Relaxed point defects in LiPdZr (P4/nmm)

Each is one defect in a periodic cell, named by the atoms that it adds and removes. Nearby atoms may have rearranged, and its site needn't be the most stable one. Unless it was free, the lattice is the bulk crystal's, which may come from another functional.

One interstitial H atom (HLi8Pd8Zr8), relaxed in r2SCAN with the lattice free:
25
Lattice="6.683 0 0 -3.3415 -3.3415 9.4756 -13.3661 -13.366 18.9512" pbc="T T T"
Pd 2.529 -0.847 2.181
Pd 5.828 -0.847 2.181
Zr 0.837 -2.487 3.64
Zr -2.505 -2.526 3.697
Li -4.178 -4.189 8.815
Li -0.832 -4.189 8.815
Li -2.505 -5.862 10.138
Li -5.846 -5.87 10.151
Pd -7.497 -7.53 11.65
Pd -4.196 -7.53 11.65
Zr -9.188 -9.232 13.116
Zr -5.846 -9.193 13.173
H -2.505 -7.53 14.215
Zr -7.486 -7.53 15.313
Zr -4.207 -7.53 15.313
Pd -9.188 -9.221 16.779
Pd -5.846 -9.222 16.773
Li -10.848 -10.872 18.278
Li -7.527 -10.872 18.278
Li -12.529 -12.54 19.614
Li -9.188 -12.532 19.627
Zr -14.193 -14.213 24.732
Zr -10.866 -14.213 24.732
Pd -9.188 -15.863 26.248
Pd -12.529 -15.864 26.255
